Relaxed structures: P63/mmc MgMoN2(10-12) on P-4m2 Ga2AsP(100) [zincblende (110)]

2 cells of MgMoN2(10-12) on 3 of Ga2AsP(100), with [1-210] along [001]; the film is strained by +0.8% and −4.3% in the plane and +1.2% along its normal. The learned potential PET-MAD placed the film on the substrate, for up to three pairs of terminations. DFT then relaxed up to 6 Å on each side of the interface, with the rest of the substrate held and the rest of the film rigid, and the same atoms of each slab alone.

The strained slab of P63/mmc MgMoN2(10-12) alone (40 Mg, 40 Mo and 80 N atoms), relaxed in r2SCAN+rVV10:
160
Lattice="0 5.5611 0 -11.7367 0 0 0 0 38.4" pbc="T T F"
N -1.422 1.675 7.597
N -1.422 4.455 7.597
N -4.423 0.284 8.594
Mg -0.191 0.284 8.64
Mo -2.877 1.674 8.605
N -4.423 3.064 8.594
Mg -0.192 3.065 8.641
Mo -2.877 4.455 8.605
Mg -6.016 1.674 8.759
Mg -6.016 4.455 8.759
N -7.654 0.284 8.969
N -7.654 3.064 8.969
Mo -9.094 1.674 9.36
Mo -9.094 4.455 9.36
N -2.18 0.284 9.932
N -2.18 3.064 9.932
N -11.104 1.674 10.136
N -11.104 4.455 10.136
Mo -4.12 0.284 10.825
Mo -4.12 3.064 10.825
N -5.645 1.674 10.977
N -5.645 4.455 10.977
Mg -7.171 0.284 11.145
Mg -7.171 3.064 11.145
Mg -1.296 1.674 11.16
Mg -1.296 4.454 11.16
N -8.786 1.674 11.336
N -8.786 4.455 11.336
Mo -10.349 0.284 11.521
Mo -10.349 3.065 11.521
N -3.317 1.673 12.14
N -3.317 4.454 12.14
N -0.506 0.283 12.516
N -0.506 3.064 12.516
Mo -5.213 1.675 13.078
Mo -5.213 4.455 13.078
N -6.75 0.283 13.277
N -6.75 3.064 13.277
Mg -2.461 0.281 13.454
Mg -8.329 1.671 13.455
Mg -2.461 3.061 13.454
Mg -8.329 4.452 13.455
N -9.915 0.287 13.644
N -9.915 3.067 13.644
Mo -11.447 1.674 13.841
Mo -11.447 4.454 13.841
N -4.404 0.287 14.394
N -4.404 3.068 14.394
N -1.615 1.667 14.812
N -1.615 4.448 14.812
Mo -6.306 0.282 15.366
Mo -6.306 3.063 15.366
N -7.841 1.669 15.565
N -7.841 4.45 15.565
Mg -9.425 0.281 15.752
Mg -3.557 1.671 15.751
Mg -9.425 3.062 15.752
Mg -3.557 4.452 15.751
N -11.011 1.677 15.941
N -11.011 4.457 15.941
Mo -0.807 0.283 16.137
Mo -0.807 3.064 16.137
N -5.5 1.678 16.691
N -5.5 4.458 16.691
N -2.711 0.277 17.109
N -2.711 3.058 17.109
Mo -7.402 1.672 17.662
Mo -7.402 4.453 17.662
N -8.937 0.279 17.862
N -8.937 3.06 17.862
Mg -4.652 0.281 18.048
Mg -10.521 1.671 18.049
Mg -4.652 3.061 18.048
Mg -10.521 4.452 18.049
N -0.37 0.287 18.238
N -0.37 3.067 18.238
Mo -1.903 1.674 18.434
Mo -1.903 4.454 18.434
N -6.596 0.287 18.988
N -6.596 3.068 18.988
N -3.807 1.667 19.406
N -3.807 4.448 19.406
Mo -8.498 0.282 19.959
Mo -8.498 3.063 19.959
N -10.033 1.669 20.159
N -10.033 4.45 20.159
Mg -11.617 0.281 20.346
Mg -5.748 1.671 20.345
Mg -11.617 3.062 20.346
Mg -5.748 4.452 20.345
N -1.466 1.677 20.534
N -1.466 4.457 20.534
Mo -2.999 0.283 20.731
Mo -2.999 3.064 20.731
N -7.692 1.678 21.284
N -7.692 4.458 21.284
N -4.903 0.277 21.702
N -4.903 3.058 21.702
Mo -9.594 1.672 22.256
Mo -9.594 4.453 22.256
N -11.129 0.279 22.455
N -11.129 3.06 22.455
Mg -6.844 0.281 22.642
Mg -0.976 1.671 22.643
Mg -6.844 3.061 22.642
Mg -0.976 4.452 22.643
N -2.562 0.287 22.831
N -2.562 3.067 22.831
Mo -4.095 1.674 23.028
Mo -4.095 4.454 23.028
N -8.788 0.287 23.581
N -8.788 3.068 23.581
N -5.999 1.667 23.999
N -5.999 4.448 23.999
Mo -10.69 0.282 24.553
Mo -10.69 3.063 24.553
N -0.488 1.669 24.752
N -0.488 4.45 24.752
Mg -2.072 0.281 24.939
Mg -7.94 1.671 24.938
Mg -2.072 3.062 24.939
Mg -7.94 4.452 24.938
N -3.658 1.677 25.128
N -3.658 4.457 25.128
Mo -5.192 0.282 25.315
Mo -5.192 3.062 25.315
N -9.889 1.673 25.868
N -9.889 4.454 25.868
N -7.084 0.281 26.243
N -7.084 3.061 26.243
Mo -0.039 1.67 26.866
Mo -0.039 4.45 26.866
N -1.602 0.282 27.04
N -1.602 3.063 27.04
Mg -9.095 0.283 27.217
Mg -3.229 1.675 27.227
Mg -9.095 3.064 27.217
Mg -3.229 4.455 27.227
N -4.76 0.283 27.409
N -4.76 3.064 27.409
Mo -6.276 1.672 27.54
Mo -6.276 4.453 27.54
N -11.041 0.281 28.265
N -11.041 3.062 28.265
N -8.201 1.672 28.436
N -8.201 4.453 28.436
Mo -1.321 0.282 28.985
Mo -1.321 3.062 28.985
N -2.741 1.674 29.419
N -2.741 4.455 29.419
Mg -4.373 0.285 29.618
Mg -4.373 3.066 29.618
Mg -10.145 1.675 29.716
Mg -10.145 4.456 29.716
Mo -7.509 0.283 29.786
N -5.957 1.673 29.803
Mo -7.509 3.064 29.786
N -5.957 4.454 29.803
N -8.96 0.285 30.788
N -8.96 3.066 30.788

The interface (18 As, 36 Ga, 40 Mg, 40 Mo, 80 N and 18 P atoms), relaxed in r2SCAN+rVV10:
232
Lattice="0 5.5611 0 -11.7367 0 0 0 0 60.48" pbc="T T F"
P -9.78 2.947 7.099
P -5.868 2.947 7.099
P -1.956 2.947 7.099
Ga -7.826 1.808 7.64
Ga -3.914 1.808 7.64
Ga -0.001 1.808 7.64
Ga -9.775 4.116 9.167
Ga -5.863 4.116 9.167
Ga -1.951 4.116 9.167
As -11.732 5.553 9.211
As -7.82 5.553 9.211
As -3.907 5.553 9.211
Ga -11.735 1.444 11.181
Ga -7.823 1.444 11.181
Ga -3.91 1.444 11.181
P -9.779 2.796 11.168
P -5.867 2.796 11.168
P -1.955 2.796 11.168
As -7.824 0 13.129
As -3.912 0 13.129
As 0 0 13.129
Ga -9.781 4.122 13.129
Ga -5.868 4.122 13.129
Ga -1.956 4.122 13.129
Ga -7.824 1.439 15.085
Ga -3.912 1.439 15.085
Ga 0 1.439 15.085
P -9.781 2.781 15.085
P -5.868 2.781 15.085
P -1.956 2.781 15.085
As -7.824 0 17.041
As -3.912 0 17.041
As 0 0 17.041
Ga -9.781 4.122 17.041
Ga -5.868 4.122 17.041
Ga -1.956 4.122 17.041
Ga -7.824 1.439 18.997
Ga -3.912 1.439 18.997
Ga 0 1.439 18.997
P -9.781 2.781 18.997
P -5.868 2.781 18.997
P -1.956 2.781 18.997
As -7.824 0 20.953
As -3.912 0 20.953
As 0 0 20.953
Ga -9.781 4.122 20.953
Ga -5.868 4.122 20.953
Ga -1.956 4.122 20.953
Ga -7.824 1.439 22.909
Ga -3.912 1.439 22.909
Ga 0 1.439 22.909
P -9.781 2.781 22.909
P -5.868 2.781 22.909
P -1.956 2.781 22.909
Ga -9.725 4.146 24.84
Ga -1.968 4.176 24.818
As -11.713 0.002 24.878
As -7.79 0.013 24.923
As -3.936 0.006 24.853
Ga -5.878 4.087 24.872
Ga -11.724 1.627 26.703
P -1.955 2.856 26.747
Ga -3.847 1.421 26.825
P -5.881 2.685 26.827
P -9.682 2.753 26.753
Ga -7.822 1.299 27.028
Ga -5.889 4.375 28.432
As -11.71 0.139 28.562
Ga -9.959 4.027 28.667
As -3.863 0.001 28.777
Ga -1.896 4.028 28.82
As -7.896 5.453 29.231
N -11.015 0.685 30.208
N -10.745 3.403 30.262
Mo -0.879 0.525 31.249
Mo -0.796 3.39 31.181
Mg -3.983 0.579 31.319
Mg -9.764 1.976 31.307
N -2.324 1.968 31.325
Mg -3.946 3.349 31.418
N -2.377 4.731 31.437
Mg -9.853 4.78 31.458
N -5.566 1.963 31.661
N -5.553 4.722 31.657
Mo -7.027 0.602 31.951
Mo -6.992 3.365 32.011
N -0.051 1.943 32.483
N -0.056 4.734 32.529
N -8.98 0.584 32.791
N -8.954 3.359 32.813
Mo -1.962 1.958 33.447
Mo -1.973 4.732 33.477
N -3.495 0.572 33.633
N -3.502 3.342 33.635
Mg -10.926 0.576 33.805
Mg -5.043 1.952 33.791
Mg -10.924 3.334 33.798
Mg -5.044 4.749 33.777
N -6.657 0.576 33.986
N -6.657 3.353 33.991
Mo -8.214 1.96 34.174
Mo -8.21 4.751 34.177
N -1.164 0.571 34.776
N -1.161 3.339 34.779
N -10.106 1.96 35.161
N -10.111 4.74 35.16
Mo -3.073 0.57 35.727
Mo -3.073 3.347 35.727
N -4.612 1.958 35.923
N -4.61 4.739 35.92
Mg -6.193 0.566 36.103
Mg -0.325 1.956 36.102
Mg -6.193 3.347 36.103
Mg -0.325 4.737 36.102
N -7.779 1.962 36.292
N -7.779 4.743 36.292
Mo -9.312 0.569 36.488
Mo -9.312 3.349 36.488
N -2.268 1.963 37.042
N -2.268 4.743 37.042
N -11.216 0.562 37.46
N -11.216 3.343 37.46
Mo -4.171 1.958 38.013
Mo -4.171 4.738 38.013
N -5.705 0.564 38.213
N -5.705 3.345 38.213
Mg -1.421 0.566 38.399
Mg -7.289 1.957 38.4
Mg -1.421 3.346 38.399
Mg -7.289 4.737 38.4
N -8.875 0.572 38.589
N -8.875 3.352 38.589
Mo -10.408 1.959 38.785
Mo -10.408 4.739 38.785
N -3.364 0.573 39.339
N -3.364 3.353 39.339
N -0.575 1.953 39.757
N -0.575 4.733 39.757
Mo -5.267 0.567 40.31
Mo -5.267 3.348 40.31
N -6.801 1.955 40.51
N -6.801 4.735 40.51
Mg -8.385 0.566 40.697
Mg -2.517 1.956 40.696
Mg -8.385 3.347 40.697
Mg -2.517 4.737 40.696
N -9.971 1.962 40.885
N -9.971 4.743 40.885
Mo -11.504 0.569 41.082
Mo -11.504 3.349 41.082
N -4.46 1.963 41.635
N -4.46 4.743 41.635
N -1.671 0.562 42.053
N -1.671 3.343 42.053
Mo -6.363 1.958 42.607
Mo -6.363 4.738 42.607
N -7.897 0.564 42.806
N -7.897 3.345 42.806
Mg -3.613 0.566 42.993
Mg -9.481 1.957 42.994
Mg -3.613 3.346 42.993
Mg -9.481 4.737 42.994
N -11.067 0.572 43.182
N -11.067 3.352 43.182
Mo -0.863 1.959 43.379
Mo -0.863 4.739 43.379
N -5.556 0.573 43.932
N -5.556 3.353 43.932
N -2.767 1.953 44.35
N -2.767 4.733 44.35
Mo -7.459 0.567 44.904
Mo -7.459 3.348 44.904
N -8.993 1.955 45.103
N -8.993 4.735 45.103
Mg -10.577 0.566 45.29
Mg -4.709 1.956 45.289
Mg -10.577 3.347 45.29
Mg -4.709 4.737 45.289
N -0.426 1.962 45.479
N -0.426 4.743 45.479
Mo -1.959 0.569 45.676
Mo -1.959 3.349 45.676
N -6.652 1.963 46.229
N -6.652 4.743 46.229
N -3.863 0.562 46.647
N -3.863 3.343 46.647
Mo -8.555 1.958 47.201
Mo -8.555 4.738 47.201
N -10.089 0.564 47.4
N -10.089 3.345 47.4
Mg -5.805 0.566 47.586
Mg -11.673 1.957 47.587
Mg -5.805 3.346 47.586
Mg -11.673 4.737 47.587
N -1.522 0.572 47.776
N -1.522 3.352 47.776
Mo -3.056 1.957 47.963
Mo -3.056 4.738 47.963
N -7.754 0.568 48.516
N -7.754 3.349 48.516
N -4.948 1.956 48.89
N -4.948 4.737 48.89
Mo -9.64 0.565 49.514
Mo -9.64 3.345 49.514
N -11.203 1.958 49.688
N -11.203 4.738 49.688
Mg -1.093 0.57 49.875
Mg -6.959 1.959 49.865
Mg -1.093 3.35 49.875
Mg -6.959 4.739 49.865
N -2.624 1.959 50.057
N -2.624 4.739 50.057
Mo -4.14 0.567 50.188
Mo -4.14 3.348 50.188
N -8.906 1.957 50.913
N -8.906 4.737 50.913
N -6.065 0.567 51.084
N -6.065 3.348 51.084
Mo -10.922 1.957 51.633
Mo -10.922 4.738 51.633
N -0.606 0.569 52.067
N -0.606 3.35 52.067
Mg -2.237 1.96 52.266
Mg -2.237 4.741 52.266
Mg -8.009 0.57 52.364
Mo -5.374 1.959 52.434
Mg -8.009 3.351 52.364
Mo -5.374 4.739 52.434
N -3.821 0.568 52.45
N -3.821 3.349 52.45
N -6.825 1.961 53.436
N -6.825 4.741 53.436
